Relaxed structures from a DFT study of C on O's site in a stack of amorphous Al2O3 between Mo(110) electrodes

They can include metastable forms and reference structures, such as a clean host or a free molecule. Learned potentials proposed many of the starting structures, and made any amorphous part.

A periodic cell (Al66Mo80O99), relaxed in r2SCAN:
245
Lattice="10.3305 0 0 -0.961 10.8722 0 0.2817 -0.5914 27.2371" pbc="T T T"
Mo 1.249 0.732 0.03
Mo 8.735 4.188 0.011
Mo 3.188 8.201 0.008
Mo 8.934 1.416 0.053
Mo 3.63 2.811 0.076
Mo 6.09 4.959 0.095
Mo 0.815 6.151 0.058
Mo 8.539 6.851 0.053
Mo 5.452 10.547 0.051
Mo 7.016 8.639 2.128
Mo 7.764 0.494 2.192
Mo 5.091 1.175 2.187
Mo 2.471 1.82 2.164
Mo -0.15 2.506 2.196
Mo 7.51 3.169 2.202
Mo 4.874 3.886 2.175
Mo 2.249 4.533 2.185
Mo -0.365 5.171 2.19
Mo 7.29 5.935 2.207
Mo 4.617 6.594 2.204
Mo 1.986 7.23 2.179
Mo -0.645 7.922 2.201
Mo 4.367 9.325 2.16
Mo 1.756 9.967 2.151
Mo -0.873 10.643 2.198
Mo 3.912 0.134 4.4
Mo 1.283 0.781 4.431
Mo 8.953 1.476 4.434
Mo 6.319 2.169 4.411
Mo 3.668 2.842 4.42
Mo 1.037 3.492 4.394
Mo 8.722 4.2 4.425
Mo 6.077 4.879 4.427
Mo 3.436 5.549 4.415
Mo 0.797 6.231 4.404
Mo 8.467 6.931 4.378
Mo 5.822 7.614 4.418
Mo 3.189 8.291 4.422
Mo 0.565 8.947 4.422
Mo 8.227 9.644 4.428
Mo 5.596 10.317 4.401
Mo 5.147 1.115 6.627
Mo 2.25 4.569 6.632
Mo -0.384 5.199 6.574
Mo 7.261 5.889 6.632
Mo 4.65 6.621 6.635
Mo -0.638 7.94 6.628
Mo 7.014 8.651 6.641
Mo 9.436 10.671 6.63
Mo 7.771 0.481 6.681
Mo 2.476 1.83 6.666
Mo -0.157 2.51 6.66
Mo 7.548 3.202 6.67
Mo 4.902 3.857 6.679
Mo 1.988 7.254 6.655
Mo 4.382 9.302 6.652
Mo 1.754 9.958 6.673
Mo 3.375 5.48 8.738
Mo 8.509 6.86 8.657
Mo 3.89 0.095 8.812
Mo 9.121 1.446 8.834
Mo 3.745 2.768 8.78
Mo 0.954 3.65 8.848
Mo 5.778 7.596 8.762
Mo 0.489 9.021 8.77
Mo 1.33 0.738 8.901
Mo 6.298 2.128 8.937
Mo 8.765 4.242 8.874
Mo 6.012 4.941 8.924
Mo 0.684 6.289 8.898
Mo 3.191 8.134 8.889
Mo 8.228 9.626 8.959
Mo 5.64 10.411 8.959
O 7.201 3.675 10.059
O 2.7 3.998 10.151
O 9.821 3.115 10.309
O 1.307 7.775 10.345
O 4.32 7.789 10.848
O 1.126 1.08 11.04
Al 4.844 1.415 11.035
O 2.925 10.621 11.022
Al 8.232 7.822 11.051
Al 9.347 10.539 11.142
O 5.644 5.088 11.193
Al 4.415 9.561 11.24
Al 7.527 0.689 11.321
Al 2.646 3.521 11.829
Al 6.956 4.038 11.822
Al 5.304 6.658 11.76
Al 2.473 0.369 11.991
O 3.442 1.991 12.008
Al 0.772 8.12 12.01
O 8.074 2.313 12.11
O 6.911 7.395 12.143
Al 9.68 3.308 12.162
O 0.347 9.806 12.176
O 8.931 -0.097 12.321
O 8.581 4.762 12.255
O 9.492 7.404 12.358
O 5.921 0.965 12.46
O 1.05 3.757 12.583
O 3.447 4.55 13.006
O 4.159 9.54 13.041
O 1.908 7.769 13.326
O 6.262 3.55 13.439
Al 9.036 5.993 13.405
O 4.916 6.967 13.478
O 2.991 0.133 13.705
Al 4.82 0.38 13.82
Al 3.603 8.094 13.832
Al 7.567 2.383 13.862
Al 6.604 7.479 13.914
Al 1.853 4.741 14.013
Al 7.834 10.435 14.021
O 9.278 2.963 14.209
O 0.268 5.775 14.181
Al 4.524 3.711 14.269
O 6.844 9.083 14.429
O 7.663 6.187 14.564
O 7.65 0.805 14.715
O 10.345 -0.221 14.924
O 4.723 2.009 14.893
Al 1.822 -0.257 14.96
Al 1.153 7.176 14.982
O 2.607 3.532 15.057
O 2.512 6.058 15.122
O 5.128 5.031 15.369
O 5.115 -0.267 15.514
O 3.94 8.035 15.605
O 1.27 8.985 15.612
Al 9.419 3.184 15.945
Al 4.016 6.262 15.977
Al 6.903 -0.139 16.087
O 2.215 1.097 16.062
Al 6.756 5.3 16.142
O 7.761 3.721 16.256
Al 4.037 1.276 16.42
Al 2.005 2.861 16.513
O 0.394 6.917 16.625
Al 9.877 -0.047 16.681
O 0.548 3.962 16.766
Al 3.622 9.36 16.75
O 7.444 9.912 16.759
O 9.626 1.69 16.945
O 6.527 6.905 16.907
O 6.532 1.203 17.225
Al 0.685 8.496 17.36
O 3.433 2.674 17.586
Al 6.723 8.472 17.611
O 5.221 9.51 17.581
O -0.153 10.039 17.55
Al 6.825 2.881 17.733
O 5.99 4.407 17.736
Al 0.397 5.539 17.741
O 3.891 6.142 17.696
O 4.101 0.064 17.772
O 2.488 8.576 17.98
O 9.229 5.528 18.551
Al 5.774 0.256 18.699
Al 9.541 1.866 18.762
O 8.165 2.984 18.928
Al 5.189 5.502 18.857
O 1.576 6.102 18.992
Al 3.122 7.131 18.965
O 9.409 0.148 19.115
O 0.099 8.253 19.093
O 5.598 2.108 19.276
Al 3.983 2.837 19.26
O 7.304 8.434 19.283
O 0.682 2.456 19.413
Al 2.345 9.828 19.418
Al -0.498 9.897 19.424
Al 8.272 4.644 19.612
O 4.826 7.116 19.721
O 3.907 4.517 19.806
O 1.919 -0.086 19.967
O 7.04 0.275 20.045
O 3.898 10.213 19.982
O 6.651 5.313 20.067
Al 0.836 7.117 20.303
Al 7.437 10.01 20.334
O 2.274 8.269 20.456
Al 1.566 1.572 20.604
Al 6.39 7.49 20.599
O 3.275 2.028 20.696
Al 6.582 1.841 20.922
O 9.081 9.8 21.133
O 9.152 4.601 21.224
Al 3.236 5.019 21.395
O 6.308 9.078 21.428
O 8.172 2.058 21.516
Al 4.815 10.039 21.462
O 5.667 3.275 21.607
O 1.991 6.208 21.591
O -0.368 7.408 21.587
Al 6.183 4.952 21.951
O 7.272 6.568 21.99
O 0.628 2.004 22.083
Al 9.441 3.006 22.067
O 4.625 5.823 22.123
Al 8.979 6.11 22.139
O 5.473 0.835 22.153
Al 4.218 2.41 22.24
Al 2.626 7.766 22.314
O 2.936 3.727 22.546
O 3.913 8.939 22.488
Al -0.448 9.044 22.593
O 1.21 8.298 23.429
O 1.361 -0.305 23.475
O 8.388 8.866 23.631
Al 0.678 1.295 23.749
O 9.272 3.513 23.753
O 6.148 4.697 23.782
Al 4.764 5.965 23.95
O 8.933 6.143 23.884
O 5.757 10.204 23.947
O 4.377 2.149 24
O 3.312 7.134 24.044
O 5.839 7.39 24.018
Al 5.498 0.693 24.084
O 9.284 0.943 24.103
Al 7.589 7.305 24.135
Al 2.363 3.935 24.247
Al 4.6 8.752 24.207
Al 7.484 10.269 24.255
O 1.161 5.295 24.375
O 6.715 1.951 24.708
Al 1.51 9.791 24.732
O 3.316 10.224 24.675
O 1.489 2.493 24.761
Al 8.452 2.384 24.941
Al 5.453 3.398 24.874
O 3.884 4.646 24.896
Al 9.755 4.872 24.895
Al 1.665 7.006 24.857
O 7.745 7.426 25.937
O 4.929 8.458 26.025
O 7.489 10.142 26.008
Mo 4.144 -0.364 27.102
Mo 1.273 2.818 27.054
Mo 3.74 4.993 27.122
Mo 0.865 8.382 27.126
Mo 6.556 1.703 27.164
Mo 6.09 7.036 27.203
Mo 8.59 8.939 27.226

A periodic cell (Al66CMo80O98), relaxed in HSE06:
245
Lattice="10.3305 0 0 -0.961 10.8722 0 0.2817 -0.5914 27.2371" pbc="T T T"
Mo 3.217 8.196 0.036
Mo 8.314 9.535 0.016
Mo 1.258 0.718 0.062
Mo 8.945 1.397 0.092
Mo 3.639 2.795 0.108
Mo 8.741 4.185 0.054
Mo 6.105 4.959 0.134
Mo 0.825 6.137 0.099
Mo 8.543 6.857 0.089
Mo 5.46 10.533 0.073
Mo 7.03 8.637 2.134
Mo 7.779 0.499 2.198
Mo 5.103 1.178 2.205
Mo 2.493 1.817 2.17
Mo -0.134 2.508 2.21
Mo 7.524 3.165 2.217
Mo 4.89 3.886 2.184
Mo 2.269 4.534 2.207
Mo -0.344 5.17 2.197
Mo 7.302 5.935 2.215
Mo 4.633 6.6 2.22
Mo 2.002 7.223 2.188
Mo -0.632 7.919 2.21
Mo 4.375 9.332 2.16
Mo 1.768 9.964 2.165
Mo -0.852 10.642 2.21
Mo 3.926 0.138 4.398
Mo 1.3 0.774 4.434
Mo 8.968 1.472 4.428
Mo 6.331 2.17 4.409
Mo 3.679 2.84 4.432
Mo 1.053 3.484 4.384
Mo 8.735 4.199 4.426
Mo 6.086 4.878 4.425
Mo 3.449 5.542 4.408
Mo 0.812 6.227 4.407
Mo 8.486 6.924 4.377
Mo 5.832 7.618 4.412
Mo 3.199 8.295 4.422
Mo 0.585 8.943 4.416
Mo 8.24 9.644 4.435
Mo 5.604 10.32 4.404
Mo 5.149 1.123 6.629
Mo -0.135 2.508 6.636
Mo 7.566 3.205 6.64
Mo 2.261 4.571 6.646
Mo -0.366 5.186 6.559
Mo 7.273 5.889 6.608
Mo 4.665 6.626 6.609
Mo 2.01 7.247 6.645
Mo -0.613 7.935 6.619
Mo 7.025 8.651 6.615
Mo 4.39 9.306 6.635
Mo -0.869 10.663 6.613
Mo 7.782 0.486 6.66
Mo 2.495 1.834 6.662
Mo 4.91 3.853 6.683
Mo 1.764 9.957 6.664
Mo 8.542 6.873 8.597
Mo 3.371 5.446 8.73
Mo 5.777 7.567 8.716
Mo 0.53 9.003 8.746
Mo 3.898 0.119 8.797
Mo 9.16 1.481 8.762
Mo 3.728 2.787 8.793
Mo 8.794 4.233 8.831
Mo 3.209 8.155 8.813
Mo 1.368 0.729 8.876
Mo 6.263 2.118 8.906
Mo 0.941 3.634 8.853
Mo 5.978 4.94 8.856
Mo 0.669 6.296 8.919
Mo 8.249 9.632 8.923
Mo 5.645 10.414 8.885
O 7.189 3.728 9.945
O 2.673 4.038 10.204
O 9.786 3.057 10.258
O 1.301 7.691 10.363
O 4.388 7.787 10.696
O 3.985 -0.193 10.994
Al 7.825 0.566 11.009
O 1.196 1.037 10.963
Al 8.251 7.798 10.989
Al 4.97 1.434 11.133
Al 4.452 9.548 11.133
Al 9.467 10.477 11.088
O 5.516 4.983 11.155
Al 5.323 6.615 11.602
Al 6.915 3.988 11.714
O 3.448 1.993 11.895
O 7.943 2.224 11.88
Al 2.56 3.46 11.877
Al 2.538 0.374 11.952
O 6.938 7.23 12.026
Al 0.771 8.065 12.035
O 0.477 9.772 12.108
Al 9.54 3.212 12.185
O 8.519 4.726 12.155
O 9.082 -0.056 12.266
O 9.475 7.387 12.31
O 0.932 3.647 12.567
O 5.853 1.065 12.735
O 4.061 9.458 12.91
O 6.25 3.526 13.343
Al 8.939 5.962 13.32
O 4.872 6.934 13.316
O 3.222 4.182 13.374
O 1.843 7.731 13.463
Al 7.342 2.075 13.601
O 2.973 0.26 13.735
Al 4.785 0.183 13.816
Al 6.584 7.394 13.779
Al 3.594 8.051 13.803
O 9.011 2.829 13.996
Al 7.916 10.382 13.954
Al 1.543 4.494 14.134
O 0.157 5.757 14.114
Al 4.736 3.74 14.248
O 7.037 8.949 14.184
O 7.597 6.135 14.513
O 7.717 0.679 14.692
O 10.431 -0.297 14.902
Al 1.148 6.943 14.976
Al 1.879 -0.038 15.097
O 4.576 2.25 15.165
O 2.394 5.737 15.236
O 5.133 5.113 15.325
O 4.37 10.47 15.348
O 0.877 3.513 15.411
O 3.808 7.927 15.558
Al 9.385 3.134 15.745
O 1.683 9.45 15.893
Al 3.907 6.191 15.987
Al 6.917 -0.119 16.13
Al 6.763 5.292 16.123
O 2.051 1.309 16.24
O 7.703 3.718 16.191
Al 9.809 -0.13 16.592
Al 3.777 1.647 16.582
O 0.458 7.203 16.587
Al 3.496 9.49 16.629
O 7.416 9.779 16.671
C 0.402 4.069 16.84
O 9.535 1.586 16.862
O 6.637 6.801 17.084
O 6.755 1.185 17.335
Al 1.487 2.628 17.434
Al 0.851 8.726 17.385
O 4.23 0.274 17.557
Al 6.661 8.451 17.647
O 5.169 9.506 17.557
O -0.257 10.088 17.596
Al 6.91 2.917 17.663
O 5.915 4.334 17.733
Al 0.481 5.751 17.741
O 3.982 6.205 17.691
O 3.24 2.805 17.845
O 2.593 8.699 18.095
Al 9.438 1.846 18.641
Al 5.708 0.275 18.659
Al 5.287 5.575 18.809
O 8.26 3.149 18.883
O 9.599 5.836 19.043
O 1.731 6.242 18.958
Al 3.234 7.203 18.956
O 0.785 2.239 19.126
O 9.321 0.199 19.206
O 0.314 8.437 19.163
O 5.612 2.107 19.315
O 7.318 8.477 19.305
Al 4.077 2.952 19.374
Al -0.563 9.956 19.458
Al 8.397 4.769 19.646
O 4.892 7.17 19.72
Al 2.193 9.66 19.658
O 3.997 4.626 19.872
O 6.741 5.415 20.034
O 3.744 10.295 19.969
O 1.875 -0.067 20.067
O 6.92 0.209 20.114
Al 0.795 7.037 20.269
Al 7.379 10.02 20.379
Al 1.585 1.594 20.582
Al 6.432 7.492 20.614
O 2.295 8.193 20.618
O 3.251 2.131 20.748
Al 6.533 1.822 20.934
O 9.031 9.792 21.163
O 9.106 4.577 21.326
Al 3.258 5.052 21.44
Al 4.755 10.046 21.406
O 8.136 2.028 21.489
O 6.261 9.061 21.459
O 5.669 3.299 21.621
O -0.357 7.423 21.615
O 1.937 6.141 21.666
O 0.582 2.042 22.009
Al 6.194 4.978 21.971
O 7.288 6.569 22.045
Al 9.353 2.986 22.121
O 5.43 0.846 22.192
O 4.645 5.868 22.163
Al 9.002 6.12 22.184
Al 4.225 2.444 22.297
Al 2.613 7.729 22.372
O 3.886 8.964 22.529
O 2.979 3.767 22.623
Al -0.465 9.041 22.598
O 1.364 -0.292 23.462
O 1.205 8.296 23.517
Al 0.671 1.312 23.706
O 8.392 8.861 23.669
O 9.258 3.487 23.808
O 6.145 4.695 23.808
O 8.951 6.139 23.93
Al 4.776 5.967 23.987
O 5.759 10.211 24.006
Al 5.5 0.694 24.11
O 9.286 0.94 24.096
O 4.399 2.168 24.055
O 3.317 7.13 24.084
O 5.848 7.39 24.073
Al 7.597 7.298 24.164
Al 4.61 8.761 24.219
Al 2.382 3.936 24.316
Al 7.488 10.266 24.281
O 1.171 5.291 24.494
O 1.48 2.484 24.747
Al 1.505 9.806 24.735
O 3.313 10.241 24.739
O 6.724 1.939 24.773
Al 5.478 3.404 24.916
Al 9.752 4.856 24.938
Al 1.678 7.012 24.912
Al 8.467 2.355 25
O 3.9 4.665 24.966
O 7.759 7.431 25.983
O 7.515 10.148 26.041
O 4.939 8.452 26.061
Mo 4.165 -0.357 27.116
Mo 1.285 2.807 27.099
Mo 6.574 1.684 27.204
Mo 3.769 4.997 27.153
Mo 6.106 7.039 27.227
Mo 0.878 8.396 27.185

A periodic cell (Al66CMo80O98, net moment 1 μB), relaxed in HSE06:
245
Lattice="10.3305 0 0 -0.961 10.8722 0 0.2817 -0.5914 27.2371" pbc="T T T"
Mo 8.734 4.185 0.017
Mo 5.813 7.631 0.034
Mo 3.202 8.195 0.049
Mo 0.587 8.991 0.009
Mo 1.265 0.731 0.069
Mo 8.937 1.408 0.107
Mo 3.629 2.792 0.126
Mo 6.096 4.973 0.146
Mo 0.797 6.142 0.127
Mo 8.55 6.854 0.127
Mo 8.313 9.57 0.073
Mo 5.461 10.535 0.087
Mo 7.774 0.509 2.216
Mo 5.097 1.184 2.214
Mo 2.486 1.825 2.191
Mo -0.139 2.521 2.213
Mo 7.518 3.169 2.225
Mo 4.888 3.897 2.196
Mo 2.267 4.543 2.221
Mo -0.348 5.174 2.219
Mo 7.298 5.928 2.219
Mo 4.628 6.61 2.233
Mo 2.002 7.231 2.208
Mo -0.641 7.927 2.237
Mo 7.027 8.648 2.167
Mo 4.372 9.342 2.176
Mo 1.76 9.971 2.179
Mo -0.862 10.657 2.24
Mo 3.924 0.15 4.41
Mo 1.296 0.786 4.443
Mo 8.961 1.485 4.441
Mo 6.326 2.181 4.416
Mo 3.675 2.849 4.442
Mo 1.048 3.492 4.399
Mo 8.73 4.205 4.432
Mo 6.081 4.887 4.434
Mo 3.445 5.549 4.422
Mo 0.809 6.234 4.42
Mo 8.485 6.934 4.394
Mo 5.83 7.622 4.422
Mo 3.195 8.304 4.432
Mo 0.586 8.954 4.433
Mo 8.236 9.656 4.444
Mo 5.597 10.331 4.414
Mo 5.143 1.134 6.635
Mo -0.136 2.522 6.639
Mo 7.563 3.216 6.646
Mo -0.364 5.192 6.566
Mo 7.268 5.893 6.614
Mo 4.661 6.637 6.615
Mo -0.618 7.948 6.621
Mo 7.021 8.662 6.623
Mo 4.388 9.318 6.638
Mo -0.873 10.679 6.619
Mo 7.776 0.502 6.658
Mo 2.493 1.845 6.671
Mo 4.906 3.863 6.689
Mo 2.263 4.581 6.654
Mo 2.011 7.258 6.654
Mo 1.764 9.968 6.671
Mo 8.541 6.875 8.582
Mo 3.372 5.453 8.742
Mo 5.782 7.585 8.713
Mo 0.528 9.021 8.744
Mo 3.89 0.126 8.801
Mo 9.151 1.494 8.762
Mo 3.725 2.801 8.802
Mo 8.797 4.246 8.828
Mo 5.979 4.951 8.85
Mo 3.195 8.164 8.822
Mo 1.368 0.746 8.873
Mo 6.254 2.127 8.907
Mo 0.947 3.648 8.858
Mo 0.677 6.305 8.903
Mo 8.253 9.674 8.914
Mo 5.632 10.414 8.879
O 7.188 3.74 9.932
O 2.669 4.038 10.228
O 9.788 3.057 10.257
O 1.348 7.741 10.332
O 4.35 7.777 10.716
Al 8.256 7.9 10.914
O 3.976 -0.202 11.021
Al 7.837 0.543 10.967
O 1.185 1.067 10.978
Al 4.956 1.431 11.121
Al 4.449 9.544 11.098
Al 9.451 10.513 11.092
O 5.543 5 11.182
Al 5.343 6.634 11.584
Al 6.917 3.977 11.701
O 7.9 2.22 11.828
O 3.444 1.982 11.915
Al 2.54 3.439 11.889
O 6.933 7.352 11.949
Al 2.524 0.387 11.954
Al 0.81 8.111 11.993
Al 9.537 3.175 12.14
O 8.542 4.704 12.123
O 0.455 9.801 12.124
O 9.501 7.432 12.202
O 9.078 -0.004 12.3
O 0.916 3.603 12.613
O 5.817 1.073 12.766
O 4.124 9.449 12.897
Al 9.059 5.996 13.164
O 4.946 6.944 13.337
O 6.25 3.515 13.355
O 3.226 4.136 13.389
O 1.902 7.806 13.421
Al 7.274 2.022 13.519
Al 6.649 7.504 13.685
Al 4.761 0.122 13.786
O 2.963 0.24 13.751
Al 3.646 8.051 13.782
O 8.955 2.765 13.933
O 0.253 5.859 13.998
Al 7.934 10.461 14.004
Al 1.563 4.478 14.172
O 7.049 9.027 14.207
Al 4.729 3.696 14.271
O 7.706 6.205 14.326
O 7.705 0.755 14.748
Al 1.26 6.982 14.922
O 10.395 -0.207 14.982
Al 1.848 -0.048 15.108
O 2.513 5.786 15.141
O 4.52 2.328 15.328
O 5.233 5.08 15.3
O 4.35 10.493 15.34
O 3.824 7.955 15.554
Al 9.187 3.012 15.655
C 0.563 3.891 15.746
Al 6.92 5.457 15.759
Al 4.032 6.211 15.894
O 1.673 9.427 15.902
Al 6.884 -0.1 16.128
O 1.966 1.344 16.198
O 7.623 3.837 16.23
O 0.624 7.105 16.594
Al 3.481 9.512 16.619
Al 9.788 -0.01 16.737
Al 3.66 1.674 16.684
O 6.599 6.879 16.729
O 7.414 9.859 16.659
O 9.707 1.767 17.009
O 1.036 4.181 17.091
O 6.757 1.17 17.37
Al 0.851 8.689 17.394
Al 1.206 2.413 17.535
Al 6.677 8.441 17.497
O 5.161 9.477 17.519
O 4.217 0.25 17.576
Al 6.791 2.913 17.599
O 3.969 6.081 17.604
O -0.225 10.069 17.564
Al 0.615 5.766 17.821
O 5.36 3.804 18.007
O 2.953 2.566 18.07
O 2.578 8.684 18.164
O 9.47 5.706 18.618
Al 5.717 0.186 18.698
O 8.097 3.183 18.788
Al 5.124 5.369 18.826
Al 3.268 7.145 18.776
O 9.29 0.069 19.087
O 1.736 6.31 19.109
O 0.268 8.386 19.141
Al 9.138 1.813 19.245
O 7.283 8.346 19.155
O 0.543 2.33 19.286
Al 4.162 2.91 19.301
Al -0.519 9.964 19.416
O 5.548 1.832 19.515
Al 8.342 4.806 19.472
O 6.762 5.601 19.495
O 4.722 7.05 19.744
Al 2.203 9.742 19.749
O 1.874 0.059 19.881
O 3.946 4.546 19.978
O 3.843 10.09 19.987
O 7.019 0.051 20.168
Al 7.417 9.775 20.301
Al 0.889 7.245 20.447
Al 6.405 7.256 20.409
Al 1.627 1.672 20.558
O 3.303 2.097 20.788
Al 6.591 1.689 20.963
O 8.391 2.003 21.003
O 9.178 4.571 21.136
O 1.813 8.678 21.081
O 9.073 9.743 21.106
O 6.326 8.794 21.368
Al 4.89 9.901 21.416
Al 3.277 5.12 21.505
O 5.845 3.232 21.717
O 2.082 6.356 21.655
O -0.432 7.343 21.651
O 7.205 6.222 21.816
O 0.618 2.04 22.01
Al 9.426 3.005 21.989
Al 8.92 6.021 22.141
O 5.597 0.737 22.199
Al 4.223 2.479 22.276
Al 6.167 4.851 22.336
O 4.662 5.744 22.351
Al 2.574 7.869 22.528
O 2.93 3.784 22.611
O 3.994 8.886 22.558
Al -0.416 9.015 22.587
O 1.369 -0.309 23.454
O 9.118 3.499 23.65
Al 0.67 1.291 23.692
O 1.163 8.273 23.679
O 8.42 8.859 23.667
O 8.833 6.104 23.891
O 9.258 0.958 24.018
O 4.388 2.091 23.988
O 5.811 10.145 24.003
Al 5.52 0.626 24.078
O 6.114 4.615 24.08
O 5.913 7.322 24.093
Al 4.748 5.943 24.18
O 3.324 7.149 24.191
Al 2.295 3.947 24.291
Al 7.648 7.354 24.305
Al 4.666 8.714 24.26
Al 7.526 10.269 24.297
O 1.092 5.301 24.413
O 1.42 2.494 24.725
O 3.338 10.196 24.725
O 6.702 1.878 24.784
Al 1.499 9.844 24.799
Al 9.682 4.83 24.91
Al 8.435 2.372 24.967
Al 5.365 3.262 25.032
O 3.801 4.597 25.006
Al 1.657 6.977 24.997
O 7.539 10.161 26.048
O 7.787 7.469 26.059
O 4.973 8.436 26.08
Mo 4.154 -0.353 27.126
Mo 1.268 2.818 27.124
Mo 6.565 1.667 27.222
Mo 3.727 4.989 27.179
